Relaxed structures from a DFT study of BuNH2 adsorbed on amorphous Si3N4 with 4.3 NH2 and 4.3 NH per nm²

They can include metastable forms and reference structures, such as a clean host or a free molecule. Learned potentials proposed many of the starting structures, and made any amorphous part.

A slab (C4H39N47Si31), relaxed in r2SCAN+rVV10 with the first 39 atoms held:
121
Lattice="10.7284 0 0 0.5929 10.8538 0 0 0 30" pbc="T T F"
H 2.188 4.547 5
H 5.754 2.33 5.18
H 10.494 4.261 5.169
H 3.997 7.335 5.398
H 6.981 8.052 5.417
H 3.483 2.948 5.589
H 6.258 10.457 5.727
H 5.228 4.859 5.786
Si 1.007 4.577 5.898
H 1.956 8.568 6.009
H 10.335 1.802 6.179
N 3.734 6.919 6.282
Si 5.192 1.868 6.478
N 3.711 2.662 6.536
N 8.811 6.255 6.483
H 2.967 10.382 6.474
N 5.474 0.144 6.553
H 8.732 0.884 6.606
H 11.187 8.916 6.608
N 0.959 6.191 6.706
Si 7.428 7.49 6.714
N 8.138 0.096 6.828
Si 4.791 5.75 6.882
Si 2.231 7.385 6.867
N 10.335 8.554 7.019
N 1.193 3.546 7.276
Si 10.277 6.88 7.401
N 3.258 10.443 7.433
Si 10.619 2.415 7.501
N 6.178 6.616 7.522
Si 6.697 0.455 7.707
N 6.376 2.136 7.84
Si 2.889 3.427 7.774
Si 9.291 9.658 7.783
Si 8.696 4.95 7.914
N 7.897 8.588 7.904
N 9.094 3.269 7.985
N 3.942 4.813 8.137
N 2.371 7.853 8.543
Si 2.203 0.781 8.611
N 0.484 1.083 8.578
Si 3.501 9.245 8.624
Si 7.535 2.999 8.78
N 9.817 5.948 8.781
N 7.284 4.712 8.923
N 3.058 2.233 9.015
N 5.026 8.667 9.041
Si 6.716 8.966 9.107
Si 6.471 6.218 9.232
N 7.02 10.666 9.294
N 9.588 10.432 9.394
Si 3.961 5.041 9.84
N 3.283 10.518 9.816
Si 10.521 0.105 9.956
Si 1.947 7.038 10.124
N 8.088 2.143 10.187
N 7.065 7.638 10.18
Si 7.737 0.409 10.252
N 2.338 5.307 10.298
N 5.055 6.24 10.252
Si 10.029 5.67 10.444
N 4.651 3.695 10.609
Si 4.731 7.898 10.625
Si 3.643 2.372 10.66
N 10.576 4.032 10.769
N 11.1 6.956 10.834
N 0.847 9.531 10.777
N 3.053 7.957 11.147
Si 9.529 2.67 11.152
N 10.521 1.246 11.29
H 5.311 3.882 11.346
Si 4.158 10.574 11.283
N 4.536 1.105 11.43
Si 1.482 4.214 11.397
N 8.633 5.818 11.407
N 2.217 2.63 11.618
H 6.152 9.472 11.6
Si 7.903 7.344 11.695
Si 10.548 8.405 11.682
N 5.171 9.221 11.693
N 7.289 0.236 11.919
Si 2.071 9.216 11.94
H 8.439 5.058 12.046
N 8.958 8.572 12.058
Si 1.251 1.333 12.263
H 8.221 10.143 12.262
N 2.831 10.707 12.392
Si 5.907 1.067 12.457
N 8.892 3.052 12.736
H 6.019 6.497 12.918
N 1.571 4.925 12.967
H 1.25 5.882 13.028
N 6.77 7.169 13.007
N 0.941 8.595 13.044
H 6.964 3.085 13.132
H 8.632 2.184 13.196
N 6.107 2.547 13.252
H 9.627 3.456 13.308
H 5.296 3.127 13.416
H 5.69 9.862 13.392
H 1.191 4.371 13.723
N 0.756 1.844 13.845
H 1.089 7.914 13.771
H 7.219 7.049 13.905
N 6.027 10.735 13.852
H 3.612 0.814 14.238
H 0.091 1.223 14.293
H 6.883 10.476 14.343
H 1.519 2.007 14.489
C 4.394 0.327 14.823
H 4.079 9.251 14.828
H 4.846 1.063 15.49
C 4.397 9.997 15.566
H 2.439 10.827 15.753
H 5.165 9.523 16.19
C 3.198 10.395 16.415
H 2.278 8.439 16.464
H 2.895 0.326 17.123
C 2.603 9.212 17.164
H 3.335 8.765 17.84
H 1.737 9.509 17.757

A slab (C4H39N47Si31), relaxed in r2SCAN+rVV10 with the first 39 atoms held:
121
Lattice="10.7284 0 0 0.5929 10.8538 0 0 0 30" pbc="T T F"
H 2.188 4.547 5
H 5.754 2.33 5.18
H 10.494 4.261 5.169
H 3.997 7.335 5.398
H 6.981 8.052 5.417
H 3.483 2.948 5.589
H 6.258 10.457 5.727
H 5.228 4.859 5.786
Si 1.007 4.577 5.898
H 1.956 8.568 6.009
H 10.335 1.802 6.179
N 3.734 6.919 6.282
Si 5.192 1.868 6.478
N 3.711 2.662 6.536
N 8.811 6.255 6.483
H 2.967 10.382 6.474
N 5.474 0.144 6.553
H 8.732 0.884 6.606
H 11.187 8.916 6.608
N 0.959 6.191 6.706
Si 7.428 7.49 6.714
N 8.138 0.096 6.828
Si 4.791 5.75 6.882
Si 2.231 7.385 6.867
N 10.335 8.554 7.019
N 1.193 3.546 7.276
Si 10.277 6.88 7.401
N 3.258 10.443 7.433
Si 10.619 2.415 7.501
N 6.178 6.616 7.522
Si 6.697 0.455 7.707
N 6.376 2.136 7.84
Si 2.889 3.427 7.774
Si 9.291 9.658 7.783
Si 8.696 4.95 7.914
N 7.897 8.588 7.904
N 9.094 3.269 7.985
N 3.942 4.813 8.137
N 2.371 7.853 8.543
Si 2.247 0.802 8.605
N 0.531 1.137 8.579
Si 3.461 9.269 8.648
Si 7.491 3.033 8.838
N 9.792 5.975 8.787
N 7.276 4.75 8.9
N 3.073 2.266 8.993
N 4.971 8.655 9.002
Si 6.623 8.932 9.008
Si 6.404 6.203 9.217
N 7.12 10.533 9.338
N 9.69 10.475 9.317
Si 3.908 5.09 9.82
N 3.379 10.576 9.804
Si 10.564 0.219 9.943
Si 1.992 7.096 10.119
N 6.939 7.64 10.144
N 4.994 6.276 10.225
N 2.295 5.352 10.281
Si 10.051 5.756 10.444
N 7.764 2.455 10.457
Si 8.449 10.286 10.485
Si 3.635 2.445 10.617
N 4.632 3.784 10.608
Si 4.763 7.949 10.63
N 10.516 4.109 10.788
N 0.405 7.051 10.763
N 1.008 9.681 10.757
N 3.075 8.006 11.148
N 4.705 1.242 11.213
N 10.445 1.36 11.28
Si 9.416 2.784 11.251
N 8.96 8.818 11.319
Si 4.279 10.713 11.267
Si 1.444 4.261 11.376
Si 10.642 8.563 11.435
Si 6.414 1.729 11.51
H 5.026 4.062 11.497
N 8.753 6.036 11.524
N 2.206 2.701 11.575
Si 7.902 7.489 11.551
N 5.209 9.303 11.702
N 7.255 0.269 11.849
H 6.174 9.623 11.771
H 8.494 5.255 12.12
Si 2.183 9.254 12.129
Si 1.236 1.411 12.224
N 2.303 0.018 12.345
H 7.604 0.022 12.762
N 6.216 2.714 12.904
N 8.973 3.269 12.864
N 1.501 4.944 12.964
N 6.974 7.399 12.998
N 0.728 8.737 12.962
H 6.771 3.54 13.067
H 1.005 5.818 13.076
H 5.299 2.761 13.319
H 3.728 6.755 13.322
H 6.353 8.15 13.254
H 8.434 2.603 13.405
H 9.809 3.489 13.394
H 4.224 9.066 13.481
H 1.243 4.293 13.696
H 0.736 8.045 13.697
N 0.745 1.867 13.831
H 7.462 7.043 13.808
N 3.305 8.728 13.782
H 10.661 1.363 14.163
C 3.43 7.323 14.204
H 1.488 1.746 14.509
H 5.173 5.275 14.535
H 2.444 6.948 14.482
H 2.992 9.326 14.542
H 5.332 7.665 15.148
C 4.414 7.099 15.342
C 4.765 5.624 15.49
H 3.849 5.047 15.66
H 4.006 7.488 16.284
H 6.695 5.91 16.434
C 5.765 5.362 16.607
H 6.015 4.303 16.682
H 5.371 5.683 17.575

A slab (C4H39N47Si31), relaxed in r2SCAN+rVV10 with the first 39 atoms held:
121
Lattice="10.7284 0 0 0.5929 10.8538 0 0 0 30" pbc="T T F"
H 2.188 4.547 5
H 5.754 2.33 5.18
H 10.494 4.261 5.169
H 3.997 7.335 5.398
H 6.981 8.052 5.417
H 3.483 2.948 5.589
H 6.258 10.457 5.727
H 5.228 4.859 5.786
Si 1.007 4.577 5.898
H 1.956 8.568 6.009
H 10.335 1.802 6.179
N 3.734 6.919 6.282
Si 5.192 1.868 6.478
N 3.711 2.662 6.536
N 8.811 6.255 6.483
H 2.967 10.382 6.474
N 5.474 0.144 6.553
H 8.732 0.884 6.606
H 11.187 8.916 6.608
N 0.959 6.191 6.706
Si 7.428 7.49 6.714
N 8.138 0.096 6.828
Si 4.791 5.75 6.882
Si 2.231 7.385 6.867
N 10.335 8.554 7.019
N 1.193 3.546 7.276
Si 10.277 6.88 7.401
N 3.258 10.443 7.433
Si 10.619 2.415 7.501
N 6.178 6.616 7.522
Si 6.697 0.455 7.707
N 6.376 2.136 7.84
Si 2.889 3.427 7.774
Si 9.291 9.658 7.783
Si 8.696 4.95 7.914
N 7.897 8.588 7.904
N 9.094 3.269 7.985
N 3.942 4.813 8.137
N 2.371 7.853 8.543
Si 2.265 0.795 8.616
N 0.544 1.141 8.559
Si 3.486 9.26 8.629
Si 7.495 3.031 8.837
N 9.8 5.963 8.789
N 7.276 4.743 8.895
N 3.076 2.264 9.002
N 4.98 8.627 8.996
Si 6.637 8.919 9.039
Si 6.421 6.203 9.217
N 7.103 10.533 9.341
N 9.647 10.534 9.308
Si 3.919 5.094 9.82
N 3.429 10.559 9.807
Si 10.529 0.271 9.891
Si 1.969 7.069 10.1
N 7.017 7.597 10.112
N 5.005 6.283 10.235
N 2.294 5.344 10.27
N 7.785 2.462 10.46
Si 10.032 5.751 10.453
Si 8.429 10.343 10.502
Si 3.653 2.451 10.627
N 4.635 3.793 10.601
Si 4.715 7.942 10.618
N 0.97 9.683 10.598
N 10.52 4.117 10.83
N 0.387 7.054 10.76
N 3.038 7.993 11.14
N 4.74 1.269 11.242
N 10.483 1.357 11.266
Si 9.435 2.772 11.273
N 8.967 8.866 11.341
Si 4.379 10.704 11.262
Si 1.458 4.264 11.39
Si 10.638 8.581 11.406
Si 6.449 1.77 11.537
H 5.096 4.019 11.477
N 8.735 6.045 11.527
N 2.224 2.704 11.591
Si 7.911 7.527 11.558
N 5.257 9.28 11.592
Si 2.147 9.369 11.829
N 7.386 0.386 11.899
Si 1.269 1.399 12.227
H 8.537 5.328 12.215
N 2.942 10.835 12.311
H 5.819 9.132 12.426
H 7.826 10.645 12.701
N 6.185 2.869 12.834
N 9.01 3.176 12.915
N 0.851 8.825 12.866
N 1.574 4.99 12.959
H 3.903 5.883 13.026
N 7.043 7.696 13.037
H 1.097 5.875 13.078
H 6.965 3.381 13.223
H 6.268 7.04 13.224
H 8.633 2.38 13.42
H 9.85 3.455 13.415
H 5.477 2.618 13.507
H 0.946 8.154 13.614
H 1.37 4.37 13.732
H 5.039 4.955 13.704
N 4.707 5.913 13.652
N 0.788 1.814 13.841
H 7.641 7.753 13.852
H 3.13 7.938 14.042
H 10.724 1.274 14.168
H 1.542 1.668 14.504
H 4.711 8.434 14.588
C 3.838 7.837 14.872
C 4.241 6.374 14.963
H 2.109 9.986 15.178
H 3.389 5.786 15.338
H 5.056 6.256 15.685
H 3.696 10.47 15.756
C 2.822 9.858 15.995
C 3.216 8.393 16.143
H 2.333 7.799 16.407
H 2.374 10.25 16.91
H 3.918 8.277 16.977

A slab (C4H39N47Si31), relaxed in r2SCAN+rVV10 with the first 39 atoms held:
121
Lattice="10.7284 0 0 0.5929 10.8538 0 0 0 30" pbc="T T F"
H 2.188 4.547 5
H 5.754 2.33 5.18
H 10.494 4.261 5.169
H 3.997 7.335 5.398
H 6.981 8.052 5.417
H 3.483 2.948 5.589
H 6.258 10.457 5.727
H 5.228 4.859 5.786
Si 1.007 4.577 5.898
H 1.956 8.568 6.009
H 10.335 1.802 6.179
N 3.734 6.919 6.282
Si 5.192 1.868 6.478
N 3.711 2.662 6.536
N 8.811 6.255 6.483
H 2.967 10.382 6.474
N 5.474 0.144 6.553
H 8.732 0.884 6.606
H 11.187 8.916 6.608
N 0.959 6.191 6.706
Si 7.428 7.49 6.714
N 8.138 0.096 6.828
Si 4.791 5.75 6.882
Si 2.231 7.385 6.867
N 10.335 8.554 7.019
N 1.193 3.546 7.276
Si 10.277 6.88 7.401
N 3.258 10.443 7.433
Si 10.619 2.415 7.501
N 6.178 6.616 7.522
Si 6.697 0.455 7.707
N 6.376 2.136 7.84
Si 2.889 3.427 7.774
Si 9.291 9.658 7.783
Si 8.696 4.95 7.914
N 7.897 8.588 7.904
N 9.094 3.269 7.985
N 3.942 4.813 8.137
N 2.371 7.853 8.543
Si 2.264 0.795 8.617
N 0.542 1.141 8.561
Si 3.485 9.26 8.629
Si 7.495 3.03 8.839
N 9.801 5.962 8.787
N 7.275 4.742 8.893
N 3.078 2.264 9.001
N 4.979 8.625 8.994
Si 6.636 8.919 9.037
Si 6.421 6.201 9.216
N 7.1 10.532 9.341
N 9.643 10.53 9.31
Si 3.917 5.096 9.819
N 3.427 10.559 9.809
Si 10.523 0.273 9.893
Si 1.968 7.068 10.1
N 7.016 7.597 10.11
N 5.007 6.281 10.238
N 2.292 5.343 10.266
Si 10.036 5.748 10.45
N 7.783 2.462 10.46
Si 8.425 10.338 10.505
Si 3.654 2.447 10.626
N 4.632 3.795 10.605
Si 4.714 7.941 10.616
N 0.965 9.684 10.597
N 10.526 4.114 10.825
N 0.387 7.053 10.759
N 3.038 7.994 11.139
N 4.739 1.267 11.242
N 10.478 1.359 11.268
Si 9.428 2.776 11.275
N 8.963 8.861 11.349
Si 4.378 10.704 11.265
Si 1.46 4.258 11.383
Si 10.636 8.579 11.407
Si 6.448 1.77 11.547
H 5.07 4.06 11.479
N 8.734 6.035 11.518
N 2.225 2.699 11.59
Si 7.912 7.516 11.553
N 5.253 9.277 11.595
Si 2.143 9.369 11.825
N 7.382 0.384 11.894
Si 1.264 1.397 12.226
H 8.566 5.321 12.219
N 2.939 10.833 12.315
H 5.84 9.136 12.412
H 7.862 10.671 12.722
N 6.201 2.805 12.888
N 8.994 3.222 12.898
N 0.853 8.823 12.863
N 1.588 4.987 12.952
N 7.04 7.673 13.032
H 6.82 3.561 13.133
H 1.111 5.875 13.052
H 6.279 7.016 13.245
H 5.29 2.857 13.313
H 8.484 2.514 13.414
H 9.834 3.43 13.429
H 3.724 5.906 13.42
H 0.957 8.151 13.608
H 1.345 4.374 13.722
N 0.772 1.817 13.835
H 7.631 7.775 13.847
H 3.985 8.24 13.821
N 4.51 6.242 13.979
H 10.691 1.294 14.149
H 1.512 1.67 14.512
C 4.135 7.506 14.619
H 4.657 5.534 14.693
H 2.073 7.013 14.938
H 2.409 9.525 15.138
H 4.99 7.869 15.2
C 2.896 7.466 15.505
C 2.486 8.85 15.998
H 11.079 8.505 16.108
H 3.069 6.799 16.36
H 3.279 9.254 16.637
C 1.165 8.839 16.756
H 0.904 9.832 17.127
H 1.206 8.163 17.613

A slab (H28N46Si31), relaxed in r2SCAN+rVV10 with the first 39 atoms held:
105
Lattice="10.7284 0 0 0.5929 10.8538 0 0 0 26" pbc="T T F"
H 2.188 4.547 5
H 5.754 2.33 5.18
H 10.494 4.261 5.169
H 3.997 7.335 5.398
H 6.981 8.052 5.417
H 3.483 2.948 5.589
H 6.258 10.457 5.727
H 5.228 4.859 5.786
Si 1.007 4.577 5.898
H 1.956 8.568 6.009
H 10.335 1.802 6.179
N 3.734 6.919 6.282
Si 5.192 1.868 6.478
N 3.711 2.662 6.536
N 8.811 6.255 6.483
H 2.967 10.382 6.474
N 5.474 0.144 6.553
H 8.732 0.884 6.606
H 11.187 8.916 6.608
N 0.959 6.191 6.706
Si 7.428 7.49 6.714
N 8.138 0.096 6.828
Si 4.791 5.75 6.882
Si 2.231 7.385 6.867
N 10.335 8.554 7.019
N 1.193 3.546 7.276
Si 10.277 6.88 7.401
N 3.258 10.443 7.433
Si 10.619 2.415 7.501
N 6.178 6.616 7.522
Si 6.697 0.455 7.707
N 6.376 2.136 7.84
Si 2.889 3.427 7.774
Si 9.291 9.658 7.783
Si 8.696 4.95 7.914
N 7.897 8.588 7.904
N 9.094 3.269 7.985
N 3.942 4.813 8.137
N 2.371 7.853 8.543
Si 2.222 0.779 8.616
N 0.504 1.092 8.579
Si 3.51 9.246 8.628
Si 7.526 3.004 8.779
N 9.816 5.943 8.784
N 7.283 4.709 8.922
N 3.061 2.243 9.011
N 5.032 8.674 9.065
Si 6.727 8.956 9.14
Si 6.476 6.22 9.231
N 7.047 10.66 9.292
N 9.625 10.443 9.372
Si 3.944 5.075 9.833
N 3.324 10.524 9.821
Si 10.551 0.121 9.952
Si 1.922 7.051 10.126
N 7.131 7.6 10.138
Si 7.779 0.372 10.23
N 8.028 2.146 10.228
N 2.314 5.319 10.287
N 5.054 6.26 10.252
Si 10.006 5.688 10.457
Si 3.605 2.419 10.648
N 4.633 3.732 10.618
Si 4.706 7.912 10.639
N 10.551 4.049 10.8
N 11.075 6.98 10.835
N 0.867 9.547 10.767
Si 9.521 2.679 11.191
N 3.033 7.947 11.153
N 10.523 1.26 11.287
Si 4.218 10.585 11.295
N 4.557 1.159 11.361
H 5.154 3.989 11.443
Si 1.467 4.238 11.408
N 8.618 5.83 11.435
N 2.202 2.651 11.622
N 5.239 9.249 11.63
Si 7.891 7.369 11.684
Si 10.544 8.44 11.684
N 7.348 0.232 11.909
Si 2.09 9.241 11.939
N 8.942 8.611 12.038
Si 6.072 1.287 12.062
H 8.496 5.114 12.139
H 8.189 10.075 12.233
Si 1.259 1.336 12.274
N 2.87 10.734 12.381
H 5.518 9.022 12.579
N 8.895 3.012 12.791
N 1.585 4.946 12.97
H 6.139 6.374 12.976
N 6.725 7.198 12.973
N 0.935 8.645 13.032
H 1.294 5.91 13.062
H 8.681 2.118 13.229
N 6.078 2.478 13.226
H 6.932 2.985 13.44
H 9.638 3.414 13.356
H 5.222 2.953 13.47
H 1.268 4.386 13.749
H 1.046 8.045 13.832
N 0.758 1.809 13.863
H 7.107 7.346 13.897
H 10.779 1.196 14.253
H 1.529 1.829 14.521
